Relaxed structures from a DFT study of Si substituting for W at the (112)[1-10] symmetric tilt grain boundary in C11b WSi2

They can include metastable forms and reference structures, such as a clean host or a free molecule. Learned potentials proposed many of the starting structures, and made any amorphous part.

A periodic cell (Si113W55), relaxed in r2SCAN with the first 20 atoms held:
168
Lattice="9.0838 0 0 4.5419 9.0292 0 0 0 28.2656" pbc="T T T"
W 1.135 0.499 0
W 5.677 0.499 0
W 5.677 5.014 0
W 10.219 5.014 0
Si 3.406 3.992 1.119
Si 7.948 3.992 1.119
Si 7.948 8.506 1.119
Si 12.49 8.506 1.119
Si 5.677 2.716 1.341
Si 10.219 2.716 1.341
Si 5.677 7.231 1.341
Si 10.219 7.231 1.341
Si 5.677 2.716 26.925
Si 10.219 2.716 26.925
Si 5.677 7.231 26.925
Si 10.219 7.231 26.925
Si 3.406 3.992 27.147
Si 7.948 3.992 27.147
Si 7.948 8.506 27.147
Si 12.49 8.506 27.147
W 3.406 1.678 2.214
W 7.948 1.678 2.214
W 3.407 6.192 2.212
W 7.948 6.192 2.212
Si 1.135 0.541 2.763
Si 5.677 0.541 2.763
Si 5.677 5.057 2.762
Si 10.219 5.057 2.763
Si 3.406 3.944 3.556
Si 7.948 3.944 3.556
Si 7.948 8.457 3.557
Si 12.49 8.457 3.557
W 5.677 2.808 4.102
W 10.219 2.808 4.103
W 5.677 7.324 4.099
W 10.219 7.323 4.1
Si 3.406 1.687 4.757
Si 7.948 1.687 4.757
Si 3.405 6.204 4.758
Si 7.95 6.204 4.758
Si 1.135 0.549 5.426
Si 5.677 0.548 5.424
Si 5.677 5.064 5.421
Si 10.219 5.059 5.423
W 3.405 3.951 6.105
W 7.948 3.951 6.105
W 7.957 8.464 6.108
W 12.481 8.464 6.108
Si 5.677 2.833 6.717
Si 10.219 2.83 6.738
Si 5.677 7.347 6.716
Si 10.219 7.342 6.72
Si 3.4 1.691 7.405
Si 7.954 1.691 7.405
Si 3.409 6.205 7.409
Si 7.945 6.205 7.409
W 1.135 0.565 8.018
W 5.677 5.091 8.024
W 5.677 0.58 8.051
W 10.219 5.076 8.051
Si 3.41 3.968 8.703
Si 7.944 3.968 8.703
Si 7.941 8.481 8.706
Si 12.497 8.481 8.706
Si 5.677 2.844 9.375
Si 10.219 2.807 9.419
Si 10.218 7.342 9.38
Si 5.677 7.362 9.376
W 3.391 1.716 10.044
W 7.962 1.716 10.044
W 3.397 6.213 10.028
W 7.956 6.213 10.028
Si 1.135 0.627 10.601
Si 5.676 0.57 10.59
Si 5.677 5.081 10.586
Si 10.218 5.087 10.577
Si 3.381 3.952 11.368
Si 7.971 3.952 11.369
Si 7.94 8.476 11.359
Si 12.497 8.477 11.36
W 5.676 2.842 11.902
W 5.677 7.332 11.89
W 10.218 7.354 11.92
Si 3.467 1.776 12.719
Si 7.884 1.776 12.72
Si 3.406 6.314 12.786
Si 7.946 6.314 12.786
Si 10.218 4.992 12.913
Si 1.135 0.505 12.987
Si 5.675 0.524 13.011
Si 5.675 5.059 13.022
Si 10.217 2.732 13.754
W 3.335 3.977 14.088
W 8.016 3.977 14.088
W 7.958 8.553 14.119
W 12.477 8.553 14.12
Si 1.133 0.5 15.228
Si 5.676 5.057 15.235
Si 10.218 5.122 15.195
Si 5.676 0.517 15.255
Si 3.463 1.765 15.514
Si 7.888 1.765 15.515
Si 3.41 6.322 15.46
Si 7.941 6.323 15.459
W 10.217 2.848 16.267
W 5.675 2.84 16.355
W 5.675 7.345 16.358
W 10.217 7.356 16.353
Si 3.412 3.979 16.899
Si 7.939 3.979 16.899
Si 7.946 8.482 16.9
Si 12.489 8.482 16.9
Si 1.134 0.579 17.681
Si 5.675 0.57 17.695
Si 5.676 5.095 17.686
Si 10.217 5.093 17.669
W 3.394 1.715 18.225
W 7.957 1.715 18.225
W 3.399 6.221 18.227
W 7.952 6.22 18.227
Si 5.676 2.832 18.897
Si 10.218 2.82 18.92
Si 5.676 7.345 18.897
Si 10.217 7.343 18.897
Si 3.408 3.972 19.556
Si 7.944 3.972 19.556
Si 7.946 8.485 19.558
Si 12.49 8.485 19.558
W 1.134 0.57 20.234
W 5.676 0.572 20.232
W 5.676 5.085 20.238
W 10.218 5.082 20.224
Si 3.406 1.688 20.857
Si 7.945 1.688 20.857
Si 3.405 6.203 20.853
Si 7.947 6.203 20.853
Si 5.676 2.829 21.55
Si 10.218 7.342 21.548
Si 10.218 2.829 21.551
Si 5.676 7.342 21.551
W 3.405 3.949 22.157
W 7.947 3.948 22.157
W 7.948 8.462 22.157
W 12.488 8.462 22.157
Si 1.135 0.546 22.842
Si 5.676 0.546 22.844
Si 5.676 5.061 22.844
Si 10.218 5.06 22.842
Si 3.406 1.686 23.508
Si 7.948 1.686 23.508
Si 3.406 6.202 23.507
Si 7.948 6.202 23.507
W 5.677 2.807 24.164
W 10.219 2.807 24.164
W 5.677 7.322 24.166
W 10.219 7.321 24.165
Si 3.406 3.942 24.709
Si 7.947 3.943 24.709
Si 7.948 8.457 24.709
Si 12.49 8.457 24.709
Si 1.135 0.541 25.504
Si 5.677 0.54 25.504
Si 5.677 5.055 25.504
Si 10.219 5.055 25.503
W 3.406 1.677 26.052
W 7.948 1.677 26.052
W 3.406 6.191 26.052
W 7.948 6.191 26.052

A periodic cell (Si113W55), relaxed in r2SCAN with the first 20 atoms held:
168
Lattice="9.0838 0 0 4.5419 9.0292 0 0 0 28.2656" pbc="T T T"
W 1.135 0.499 0
W 5.677 0.499 0
W 5.677 5.014 0
W 10.219 5.014 0
Si 3.406 3.992 1.119
Si 7.948 3.992 1.119
Si 7.948 8.506 1.119
Si 12.49 8.506 1.119
Si 5.677 2.716 1.341
Si 10.219 2.716 1.341
Si 5.677 7.231 1.341
Si 10.219 7.231 1.341
Si 5.677 2.716 26.925
Si 10.219 2.716 26.925
Si 5.677 7.231 26.925
Si 10.219 7.231 26.925
Si 3.406 3.992 27.147
Si 7.948 3.992 27.147
Si 7.948 8.506 27.147
Si 12.49 8.506 27.147
W 3.406 1.678 2.204
W 7.948 1.678 2.204
W 3.406 6.193 2.204
W 7.948 6.193 2.204
Si 1.135 0.539 2.755
Si 5.677 0.539 2.755
Si 5.677 5.054 2.754
Si 10.219 5.054 2.754
Si 3.406 3.943 3.549
Si 7.948 3.944 3.549
Si 7.947 8.458 3.549
Si 12.489 8.458 3.548
W 5.676 2.806 4.084
W 10.219 2.806 4.085
W 5.677 7.321 4.085
W 10.218 7.321 4.086
Si 3.405 1.685 4.747
Si 7.948 1.686 4.747
Si 3.406 6.201 4.747
Si 7.947 6.201 4.748
Si 1.134 0.547 5.41
Si 5.676 0.546 5.409
Si 5.677 5.061 5.407
Si 10.218 5.061 5.407
W 3.405 3.946 6.089
W 7.947 3.947 6.088
W 7.946 8.462 6.09
W 12.49 8.462 6.087
Si 5.676 2.824 6.698
Si 10.218 2.824 6.701
Si 5.676 7.34 6.701
Si 10.218 7.339 6.701
Si 3.405 1.687 7.396
Si 7.947 1.688 7.399
Si 3.405 6.205 7.389
Si 7.947 6.203 7.396
W 1.135 0.566 8.008
W 5.676 0.563 8.003
W 5.678 5.081 8.002
W 10.216 5.079 8
Si 3.402 3.97 8.705
Si 7.948 3.968 8.697
Si 7.948 8.486 8.697
Si 12.489 8.481 8.694
Si 5.671 2.818 9.318
Si 10.219 2.823 9.335
Si 10.216 7.339 9.347
Si 5.679 7.34 9.35
W 3.418 1.701 10.011
W 7.936 1.7 10.01
W 3.408 6.221 9.978
W 7.944 6.223 10.009
Si 5.675 5.08 10.548
Si 1.141 0.558 10.562
Si 5.676 0.558 10.564
Si 10.206 5.083 10.559
Si 3.378 4.01 11.373
Si 7.964 3.988 11.359
Si 7.955 8.479 11.364
Si 12.498 8.46 11.363
W 10.185 2.805 11.84
W 5.717 2.819 11.898
W 5.689 7.337 11.897
W 10.227 7.334 11.89
Si 3.404 6.274 12.743
Si 3.287 1.815 12.757
Si 7.975 1.77 12.769
Si 8.018 6.28 12.795
Si 1.114 0.51 13.006
Si 5.699 0.489 13.004
Si 10.311 4.985 13.033
Si 5.761 5.072 13.008
Si 4.791 3.169 14.133
W 7.971 3.974 14.133
W 7.963 8.521 14.133
W 12.489 8.505 14.133
Si 10.312 4.985 15.233
Si 1.114 0.511 15.26
Si 5.699 0.489 15.262
Si 5.761 5.072 15.258
Si 3.287 1.815 15.509
Si 7.975 1.77 15.496
Si 3.404 6.273 15.523
Si 8.018 6.281 15.47
W 5.717 2.819 16.368
W 10.185 2.805 16.426
W 5.688 7.337 16.368
W 10.226 7.334 16.376
Si 3.378 4.011 16.892
Si 7.964 3.988 16.907
Si 7.955 8.479 16.902
Si 12.498 8.46 16.903
Si 1.141 0.558 17.704
Si 5.676 0.558 17.702
Si 5.675 5.08 17.718
Si 10.205 5.083 17.707
W 3.417 1.701 18.254
W 7.935 1.7 18.256
W 3.408 6.221 18.289
W 7.943 6.223 18.257
Si 5.671 2.818 18.948
Si 10.219 2.823 18.93
Si 5.679 7.34 18.916
Si 10.216 7.339 18.919
Si 3.402 3.97 19.561
Si 7.948 3.969 19.569
Si 7.947 8.486 19.569
Si 12.489 8.481 19.572
W 1.135 0.567 20.257
W 5.676 0.563 20.263
W 5.678 5.081 20.264
W 10.216 5.08 20.266
Si 3.405 1.687 20.87
Si 7.947 1.688 20.867
Si 3.405 6.205 20.877
Si 7.947 6.203 20.87
Si 5.676 2.824 21.568
Si 10.218 2.824 21.565
Si 5.676 7.34 21.564
Si 10.217 7.339 21.565
W 3.405 3.946 22.176
W 7.947 3.947 22.177
W 7.946 8.462 22.175
W 12.49 8.462 22.179
Si 1.134 0.547 22.856
Si 5.677 0.546 22.856
Si 5.677 5.061 22.859
Si 10.218 5.061 22.859
Si 3.405 1.685 23.519
Si 7.948 1.686 23.518
Si 3.406 6.201 23.519
Si 7.947 6.201 23.517
W 5.676 2.806 24.181
W 10.219 2.807 24.181
W 5.677 7.321 24.18
W 10.218 7.321 24.18
Si 3.405 3.943 24.717
Si 7.948 3.944 24.717
Si 7.947 8.458 24.717
Si 12.489 8.458 24.718
Si 1.135 0.539 25.51
Si 5.677 0.539 25.51
Si 5.677 5.054 25.511
Si 10.219 5.054 25.511
W 3.406 1.678 26.062
W 7.948 1.678 26.061
W 3.406 6.193 26.062
W 7.948 6.193 26.062

A periodic cell (Si113W55), relaxed in r2SCAN with the first 20 atoms held:
168
Lattice="9.0838 0 0 4.5419 9.0292 0 0 0 28.2656" pbc="T T T"
W 1.135 0.499 0
W 5.677 0.499 0
W 5.677 5.014 0
W 10.219 5.014 0
Si 3.406 3.992 1.119
Si 7.948 3.992 1.119
Si 7.948 8.506 1.119
Si 12.49 8.506 1.119
Si 5.677 2.716 1.341
Si 10.219 2.716 1.341
Si 5.677 7.231 1.341
Si 10.219 7.231 1.341
Si 5.677 2.716 26.925
Si 10.219 2.716 26.925
Si 5.677 7.231 26.925
Si 10.219 7.231 26.925
Si 3.406 3.992 27.147
Si 7.948 3.992 27.147
Si 7.948 8.506 27.147
Si 12.49 8.506 27.147
W 3.406 1.678 2.204
W 7.948 1.678 2.204
W 3.406 6.193 2.204
W 7.948 6.193 2.204
Si 1.136 0.539 2.755
Si 5.677 0.54 2.756
Si 5.677 5.054 2.754
Si 10.219 5.054 2.754
Si 3.406 3.944 3.549
Si 7.948 3.944 3.549
Si 7.948 8.458 3.549
Si 12.49 8.459 3.548
W 5.677 2.807 4.085
W 10.22 2.807 4.085
W 5.678 7.322 4.086
W 10.219 7.322 4.085
Si 3.407 1.686 4.747
Si 7.948 1.687 4.747
Si 3.407 6.201 4.747
Si 7.949 6.201 4.748
Si 1.135 0.547 5.41
Si 5.677 0.547 5.41
Si 5.678 5.061 5.407
Si 10.219 5.061 5.407
W 3.406 3.947 6.089
W 7.948 3.948 6.089
W 7.949 8.462 6.09
W 12.489 8.463 6.087
Si 5.677 2.825 6.701
Si 10.219 2.825 6.698
Si 5.678 7.34 6.701
Si 10.219 7.341 6.702
Si 3.407 1.688 7.396
Si 7.948 1.689 7.399
Si 3.407 6.206 7.389
Si 7.949 6.204 7.396
W 1.136 0.564 8.003
W 5.677 0.568 8.009
W 5.679 5.08 8
W 10.218 5.082 8.002
Si 3.409 3.971 8.705
Si 7.948 3.97 8.697
Si 7.948 8.487 8.697
Si 12.49 8.482 8.694
Si 5.676 2.824 9.336
Si 10.225 2.819 9.318
Si 5.679 7.34 9.347
Si 10.216 7.342 9.351
W 3.394 1.702 10.012
W 7.96 1.702 10.011
W 3.403 6.222 9.978
W 7.952 6.224 10.009
Si 10.221 5.081 10.548
Si 1.136 0.559 10.564
Si 5.671 0.559 10.562
Si 5.69 5.084 10.559
Si 3.433 4.012 11.374
Si 7.931 3.989 11.359
Si 7.94 8.48 11.365
Si 12.481 8.462 11.364
W 5.71 2.807 11.841
W 10.179 2.821 11.898
W 5.668 7.335 11.89
W 10.207 7.339 11.897
Si 3.407 6.277 12.744
Si 3.523 1.816 12.756
Si 7.92 1.772 12.77
Si 7.878 6.282 12.795
Si 1.112 0.491 13.004
Si 5.697 0.512 13.006
Si 5.586 4.987 13.033
Si 10.135 5.074 13.008
Si 2.024 3.172 14.133
W 7.925 3.977 14.133
W 7.932 8.523 14.132
W 12.49 8.507 14.133
Si 5.585 4.987 15.233
Si 1.113 0.491 15.262
Si 5.697 0.513 15.26
Si 10.138 5.075 15.257
Si 3.524 1.816 15.509
Si 7.92 1.773 15.496
Si 3.407 6.276 15.522
Si 7.878 6.282 15.47
W 5.71 2.807 16.425
W 10.179 2.821 16.367
W 5.669 7.336 16.376
W 10.207 7.339 16.369
Si 3.433 4.013 16.892
Si 7.932 3.99 16.906
Si 7.94 8.481 16.902
Si 12.481 8.463 16.902
Si 1.136 0.56 17.701
Si 5.67 0.56 17.704
Si 5.69 5.085 17.707
Si 10.221 5.082 17.717
W 3.394 1.703 18.254
W 7.96 1.702 18.255
W 3.403 6.223 18.288
W 7.952 6.225 18.257
Si 5.676 2.825 18.93
Si 10.225 2.82 18.948
Si 5.679 7.341 18.919
Si 10.216 7.343 18.916
Si 3.409 3.972 19.56
Si 7.948 3.97 19.569
Si 7.948 8.487 19.569
Si 12.49 8.483 19.572
W 1.136 0.565 20.263
W 5.677 0.568 20.257
W 5.679 5.081 20.265
W 10.218 5.082 20.264
Si 3.407 1.688 20.87
Si 7.948 1.69 20.867
Si 3.407 6.207 20.876
Si 7.949 6.205 20.87
Si 5.677 2.826 21.565
Si 10.219 2.825 21.568
Si 5.678 7.341 21.565
Si 10.219 7.342 21.564
W 3.406 3.947 22.176
W 7.948 3.948 22.177
W 7.95 8.463 22.175
W 12.489 8.464 22.179
Si 1.135 0.547 22.856
Si 5.678 0.548 22.855
Si 5.678 5.062 22.858
Si 10.219 5.062 22.859
Si 3.407 1.686 23.519
Si 7.948 1.687 23.518
Si 3.407 6.202 23.518
Si 7.949 6.202 23.517
W 5.677 2.807 24.181
W 10.22 2.807 24.181
W 5.678 7.322 24.18
W 10.219 7.322 24.18
Si 3.406 3.944 24.716
Si 7.948 3.944 24.717
Si 7.948 8.459 24.717
Si 12.49 8.459 24.718
Si 1.136 0.54 25.51
Si 5.677 0.54 25.51
Si 5.677 5.055 25.511
Si 10.219 5.055 25.511
W 3.407 1.678 26.062
W 7.948 1.678 26.061
W 3.407 6.193 26.062
W 7.948 6.193 26.062

A periodic cell (Si113W55), relaxed in r2SCAN with the first 20 atoms held:
168
Lattice="9.0838 0 0 4.5419 9.0292 0 0 0 28.2656" pbc="T T T"
W 1.135 0.499 0
W 5.677 0.499 0
W 5.677 5.014 0
W 10.219 5.014 0
Si 3.406 3.992 1.119
Si 7.948 3.992 1.119
Si 7.948 8.506 1.119
Si 12.49 8.506 1.119
Si 5.677 2.716 1.341
Si 10.219 2.716 1.341
Si 5.677 7.231 1.341
Si 10.219 7.231 1.341
Si 5.677 2.716 26.925
Si 10.219 2.716 26.925
Si 5.677 7.231 26.925
Si 10.219 7.231 26.925
Si 3.406 3.992 27.147
Si 7.948 3.992 27.147
Si 7.948 8.506 27.147
Si 12.49 8.506 27.147
W 3.407 1.678 2.221
W 7.947 1.678 2.221
W 3.407 6.192 2.219
W 7.948 6.192 2.219
Si 1.135 0.541 2.758
Si 5.677 0.541 2.763
Si 5.677 5.055 2.759
Si 10.219 5.058 2.763
Si 3.406 3.945 3.56
Si 7.948 3.945 3.56
Si 7.949 8.459 3.559
Si 12.489 8.459 3.559
W 5.677 2.81 4.113
W 10.219 2.811 4.107
W 5.677 7.325 4.107
W 10.219 7.325 4.113
Si 3.407 1.69 4.762
Si 7.947 1.69 4.762
Si 3.404 6.204 4.761
Si 7.95 6.204 4.761
Si 1.135 0.547 5.413
Si 5.677 0.548 5.427
Si 5.677 5.061 5.419
Si 10.219 5.067 5.433
W 3.404 3.954 6.12
W 7.95 3.954 6.12
W 7.955 8.471 6.123
W 12.482 8.471 6.123
Si 5.677 2.831 6.72
Si 10.219 2.836 6.706
Si 5.677 7.338 6.701
Si 10.219 7.346 6.727
Si 3.402 1.698 7.418
Si 7.951 1.698 7.418
Si 3.405 6.207 7.415
Si 7.948 6.207 7.416
W 1.135 0.571 8.024
W 5.677 5.077 8.025
W 5.677 0.596 8.075
W 10.219 5.081 8.082
Si 3.407 3.986 8.734
Si 7.946 3.986 8.734
Si 7.947 8.486 8.719
Si 12.49 8.486 8.718
Si 10.219 2.812 9.268
Si 5.676 7.286 9.327
Si 5.677 2.833 9.387
Si 10.218 7.362 9.395
W 3.406 6.232 10.037
W 7.947 6.233 10.036
W 3.327 1.744 10.101
W 8.026 1.744 10.101
Si 1.135 0.362 10.5
Si 5.676 0.572 10.615
Si 5.676 5.067 10.581
Si 10.218 5.191 10.672
Si 3.441 4.02 11.426
Si 7.911 4.02 11.426
Si 7.944 8.479 11.404
Si 12.492 8.48 11.403
Si 10.218 2.29 11.758
W 5.676 2.833 11.912
W 5.676 7.291 11.882
W 10.218 7.406 11.925
Si 3.494 1.796 12.843
Si 7.858 1.796 12.842
Si 3.343 6.303 12.818
Si 8.011 6.303 12.818
Si 10.218 4.292 12.866
Si 5.676 0.535 13.044
Si 5.676 5.047 13.012
Si 1.134 0.349 13.052
W 3.482 4.02 14.136
W 7.871 4.02 14.137
W 7.953 8.539 14.145
W 12.483 8.539 14.145
Si 10.219 5.037 15.092
Si 1.135 0.549 15.275
Si 5.677 0.528 15.279
Si 5.677 5.043 15.261
Si 3.411 1.805 15.494
Si 7.942 1.805 15.494
Si 3.395 6.311 15.465
Si 7.958 6.311 15.465
W 10.218 2.849 16.325
W 10.218 7.342 16.318
W 5.677 7.364 16.348
W 5.676 2.833 16.355
Si 3.405 3.979 16.894
Si 7.947 3.979 16.893
Si 7.944 8.485 16.898
Si 12.493 8.485 16.899
Si 10.218 5.088 17.637
Si 1.135 0.577 17.697
Si 5.677 0.569 17.694
Si 5.677 5.093 17.691
W 3.406 1.71 18.232
W 7.947 1.71 18.232
W 3.402 6.224 18.223
W 7.951 6.224 18.223
Si 5.676 2.83 18.898
Si 10.218 2.835 18.88
Si 5.676 7.345 18.89
Si 10.218 7.336 18.878
Si 3.405 3.971 19.551
Si 7.949 3.971 19.551
Si 7.948 8.483 19.554
Si 12.489 8.483 19.554
W 1.135 0.57 20.238
W 5.677 0.568 20.235
W 5.677 5.085 20.236
W 10.219 5.082 20.223
Si 3.404 6.203 20.846
Si 7.949 6.203 20.846
Si 3.405 1.689 20.851
Si 7.949 1.689 20.851
Si 5.677 2.828 21.546
Si 10.219 2.83 21.541
Si 5.677 7.343 21.545
Si 10.219 7.34 21.541
W 3.406 3.949 22.157
W 7.948 3.948 22.157
W 7.949 8.462 22.158
W 12.489 8.462 22.158
Si 1.135 0.547 22.84
Si 5.677 0.546 22.839
Si 5.677 5.062 22.84
Si 10.219 5.061 22.834
Si 3.406 1.687 23.504
Si 7.948 1.687 23.504
Si 3.406 6.202 23.503
Si 7.948 6.202 23.503
W 5.677 2.807 24.166
W 10.219 2.808 24.165
W 5.677 7.322 24.166
W 10.219 7.322 24.164
Si 3.406 3.943 24.707
Si 7.948 3.943 24.707
Si 7.948 8.458 24.707
Si 12.49 8.458 24.707
Si 1.135 0.542 25.498
Si 5.677 0.541 25.499
Si 5.677 5.056 25.499
Si 10.219 5.056 25.497
W 3.406 1.678 26.053
W 7.948 1.678 26.053
W 3.406 6.192 26.053
W 7.948 6.192 26.053

A slab (Si113W55), relaxed in r2SCAN with the first 20 atoms held:
168
Lattice="9.0838 0 0 4.5419 9.0292 0 0 0 40.47" pbc="T T F"
Si 5.676 2.762 17.906
Si 10.218 2.762 17.906
Si 5.676 7.276 17.906
Si 10.218 7.276 17.906
Si 3.405 4.038 18.129
Si 7.947 4.038 18.129
Si 7.947 8.552 18.129
Si 12.489 8.552 18.129
W 1.134 0.542 19.252
W 5.676 0.542 19.252
W 5.676 5.057 19.252
W 10.218 5.057 19.252
Si 3.405 4.036 20.371
Si 7.947 4.036 20.371
Si 7.947 8.551 20.371
Si 12.489 8.551 20.371
Si 5.676 2.761 20.596
Si 10.218 2.761 20.596
Si 5.676 7.275 20.596
Si 10.218 7.275 20.596
Si 3.405 2.213 6.503
Si 7.947 2.213 6.503
Si 3.405 6.728 6.503
Si 7.947 6.728 6.503
W 5.676 2.813 7.375
W 10.218 2.813 7.375
W 5.676 7.328 7.375
W 10.218 7.328 7.375
Si 3.405 4.011 7.987
Si 7.947 4.011 7.987
Si 7.947 8.525 7.987
Si 12.489 8.525 7.987
Si 1.134 0.601 8.486
Si 5.676 0.601 8.486
Si 5.676 5.116 8.486
Si 10.218 5.116 8.486
W 3.405 1.74 9.263
W 7.947 1.74 9.263
W 3.405 6.255 9.263
W 7.947 6.255 9.263
Si 5.676 2.853 9.886
Si 10.218 2.853 9.886
Si 5.676 7.368 9.886
Si 10.218 7.368 9.886
Si 3.405 3.996 10.537
Si 7.947 3.996 10.537
Si 7.947 8.511 10.537
Si 12.489 8.511 10.537
W 1.134 0.605 11.21
W 5.676 0.605 11.21
W 5.676 5.12 11.21
W 10.218 5.12 11.21
Si 3.405 1.729 11.841
Si 7.947 1.729 11.841
Si 3.405 6.243 11.841
Si 7.947 6.243 11.841
Si 5.676 2.862 12.528
Si 10.218 2.862 12.528
Si 5.676 7.377 12.528
Si 10.218 7.377 12.528
W 3.405 3.992 13.151
W 7.947 3.992 13.151
W 7.947 8.507 13.151
W 12.489 8.507 13.151
Si 1.134 0.593 13.814
Si 5.676 0.593 13.814
Si 5.676 5.108 13.814
Si 10.218 5.108 13.814
Si 3.405 1.728 14.492
Si 7.947 1.728 14.492
Si 3.405 6.243 14.492
Si 7.947 6.243 14.492
W 5.676 2.853 15.151
W 10.218 2.853 15.151
W 5.676 7.368 15.151
W 10.218 7.368 15.151
Si 3.405 3.989 15.692
Si 7.947 3.989 15.692
Si 7.947 8.504 15.692
Si 12.489 8.504 15.692
Si 1.134 0.587 16.48
Si 5.676 0.587 16.48
Si 5.676 5.101 16.479
Si 10.218 5.101 16.479
W 3.405 1.722 17.04
W 7.947 1.722 17.04
W 3.405 6.237 17.04
W 7.947 6.237 17.04
W 3.405 1.721 21.465
W 7.947 1.721 21.466
W 3.405 6.236 21.465
W 7.947 6.236 21.465
Si 1.134 0.585 22.017
Si 5.676 0.585 22.017
Si 5.676 5.1 22.016
Si 10.218 5.1 22.017
Si 3.405 3.988 22.806
Si 7.947 3.987 22.808
Si 7.947 8.501 22.808
Si 12.489 8.502 22.809
W 5.676 2.852 23.353
W 10.218 2.852 23.354
W 5.676 7.367 23.353
W 10.217 7.367 23.354
Si 3.405 1.73 24.006
Si 7.947 1.73 24.011
Si 3.405 6.247 24.01
Si 7.947 6.245 24.009
Si 1.133 0.592 24.684
Si 5.676 0.592 24.683
Si 5.676 5.108 24.68
Si 10.217 5.108 24.682
W 3.404 3.994 25.352
W 7.947 3.993 25.359
W 7.947 8.508 25.356
W 12.488 8.509 25.358
Si 5.676 2.87 25.969
Si 10.216 2.87 25.972
Si 5.674 7.389 25.975
Si 10.219 7.387 25.975
Si 3.404 1.727 26.643
Si 7.946 1.732 26.664
Si 7.946 6.247 26.655
Si 3.405 6.25 26.657
W 1.129 0.615 27.299
W 5.68 0.614 27.299
W 5.675 5.132 27.289
W 10.218 5.131 27.295
Si 3.404 4.01 27.932
Si 7.947 4.008 27.952
Si 7.947 8.516 27.951
Si 12.489 8.525 27.962
Si 5.675 2.867 28.604
Si 10.218 2.867 28.615
Si 5.673 7.383 28.624
Si 10.219 7.381 28.623
W 3.402 1.739 29.243
W 7.949 1.762 29.293
W 3.405 6.262 29.28
W 7.947 6.259 29.256
Si 1.132 0.622 29.941
Si 5.678 0.616 29.937
Si 5.682 5.143 29.913
Si 10.213 5.146 29.929
Si 3.412 3.989 30.481
Si 7.947 4.006 30.591
Si 7.946 8.484 30.584
Si 12.485 8.532 30.601
W 5.631 2.884 31.182
W 10.283 2.895 31.216
W 5.648 7.375 31.215
W 10.236 7.373 31.217
Si 3.418 1.661 31.806
Si 7.944 1.762 31.997
Si 3.399 6.317 31.982
Si 7.935 6.297 31.977
Si 5.787 5.157 32.476
Si 10.072 5.176 32.523
Si 1.154 0.704 32.59
Si 5.658 0.707 32.593
Si 3.338 3.996 32.989
W 7.922 3.977 33.069
W 7.947 8.49 33.093
W 12.49 8.517 33.099
Si 5.573 3.219 33.877
Si 10.222 3.238 33.93
Si 5.669 7.842 33.961
Si 10.227 7.831 33.952
